Relaxed surfaces of KBa7W8O32 (P1)

Miller indices refer to the conventional cell with roughly a = 8.1 Å, b = 14.1 Å, c = 8.1 Å, alpha = 73.3°, beta = 90.0°, gamma = 106.7°. A slab's termination, or an adsorbate's site, needn't be the most stable one. Unless it was free, the lattice is the bulk crystal's, which may come from another functional.

A (010) slab (7 Ba, 1 K, 32 O and 8 W atoms, net moment 1 μB), relaxed in r2SCAN with the first 16 atoms held:
48
Lattice="7.9661 0 0 -0.0717 8.042 0 0 0 27.2972" pbc="T T F"
W 6.764 5.084 12.01
W 2.987 1.019 12.057
Ba 6.99 0.987 12.119
K 2.883 5.074 12.103
O 1.558 0.585 13.048
O 0.245 5.358 12.969
O 4.42 1.419 13.051
O 5.44 4.671 13.084
O 7.451 2.601 14.221
O 2.307 3.419 14.248
O 6.36 7.419 14.224
O 3.508 6.667 14.253
W 0.903 2.995 15.238
Ba 4.868 3.042 15.192
Ba 0.962 6.98 15.173
W 4.93 7.042 15.235
O 6.675 3.278 8.003
O 7.409 6.868 8.029
O 2.303 7.473 7.963
O 3.825 3.101 8.095
Ba 1.236 3.021 8.964
Ba 4.845 7.003 8.969
W 0.907 7.108 8.995
W 5.297 3.021 9.058
O 5.458 1.406 9.791
O 1.286 5.568 9.845
O 0.679 0.532 10.001
O 5.12 4.433 10.234
O 7.174 3.595 10.925
O 3.342 7.675 11.023
O 2.632 2.464 11.064
O 6.444 6.6 11.127
O 4.605 0.449 16.214
O 1.33 1.541 16.198
O 0.519 4.451 16.212
O 5.29 5.585 16.214
O 6.598 2.506 17.266
O 3.247 3.512 17.328
O 2.569 6.523 17.317
O 7.219 7.522 17.26
W 6.941 0.991 18.19
Ba 2.955 0.991 18.324
W 2.908 5.021 18.262
Ba 6.892 5.02 18.33
O 5.531 0.702 19.212
O 0.386 1.276 19.213
O 1.489 4.744 19.273
O 4.325 5.308 19.273

A (010) slab (7 Ba, 1 K, 32 O and 8 W atoms, net moment 0.9 μB), relaxed in r2SCAN with the first 16 atoms held:
48
Lattice="7.9661 0 0 -0.0717 8.042 0 0 0 27.2972" pbc="T T F"
W 6.764 5.084 12.01
W 2.987 1.019 12.057
Ba 6.99 0.987 12.119
K 2.883 5.074 12.103
O 1.558 0.585 13.048
O 0.245 5.358 12.969
O 4.42 1.419 13.051
O 5.44 4.671 13.084
O 7.451 2.601 14.221
O 2.307 3.419 14.248
O 6.36 7.419 14.224
O 3.508 6.667 14.253
W 0.903 2.995 15.238
Ba 4.868 3.042 15.192
Ba 0.962 6.98 15.173
W 4.93 7.042 15.235
O 6.628 3.304 8.03
O 7.417 6.883 8.029
O 2.308 7.47 7.974
O 3.791 3.031 8.104
Ba 1.193 3.039 8.979
Ba 4.852 7.028 8.965
W 0.909 7.113 9.003
W 5.253 3.035 9.087
O 5.444 1.431 9.847
O 1.274 5.574 9.858
O 0.68 0.538 10.012
O 4.991 4.485 10.197
O 7.129 3.611 10.925
O 3.333 7.672 11.028
O 2.624 2.463 11.071
O 6.441 6.598 11.12
O 4.608 0.447 16.221
O 1.327 1.543 16.206
O 0.52 4.448 16.22
O 5.289 5.588 16.222
O 6.594 2.506 17.278
O 3.251 3.513 17.339
O 2.564 6.523 17.328
O 7.221 7.522 17.27
W 6.94 0.99 18.198
Ba 2.955 0.991 18.322
W 2.907 5.021 18.271
Ba 6.892 5.02 18.33
O 5.53 0.697 19.22
O 0.384 1.277 19.222
O 1.489 4.74 19.282
O 4.325 5.312 19.282

A (010) slab (7 Ba, 1 K, 32 O and 8 W atoms, net moment 0.9 μB), relaxed in r2SCAN with the first 18 atoms held:
48
Lattice="7.9661 0 0 -0.0717 8.042 0 0 0 27.6457" pbc="T T F"
O 2.307 3.419 11.275
O 3.508 6.667 11.28
Ba 4.868 3.042 12.219
Ba 0.962 6.98 12.201
W 0.903 2.995 12.265
W 4.93 7.042 12.262
O 1.336 1.561 13.245
O 4.601 0.43 13.259
O 0.497 4.43 13.253
O 5.307 5.603 13.254
O 6.517 2.424 14.389
O 3.304 3.599 14.429
O 2.495 6.44 14.42
O 7.309 7.6 14.375
Ba 2.965 0.999 15.364
W 6.947 0.985 15.354
W 2.899 5.023 15.421
Ba 6.885 5.02 15.378
O 2.543 2.365 8.116
O 3.295 7.691 8.116
O 7.096 3.568 8.217
O 6.647 6.465 8.213
Ba 6.928 0.996 9.095
K 2.917 5.029 9.056
W 2.951 1.006 9.163
W 6.883 5.02 9.215
O 1.465 0.58 10.093
O 4.432 1.431 10.103
O 5.426 4.744 10.219
O 0.398 5.307 10.18
O 7.448 2.576 11.256
O 6.352 7.453 11.25
O 5.524 0.572 16.357
O 0.399 1.395 16.365
O 1.465 4.629 16.417
O 4.338 5.414 16.411
O 3.425 2.661 17.487
O 6.418 3.358 17.494
O 7.373 6.672 17.496
O 2.405 7.371 17.481
W 4.919 3.017 18.436
W 0.911 7.015 18.43
Ba 0.931 2.992 18.515
Ba 4.895 7.039 18.517
O 0.685 0.392 19.438
O 5.22 1.596 19.442
O 4.621 4.436 19.444
O 1.213 5.598 19.44
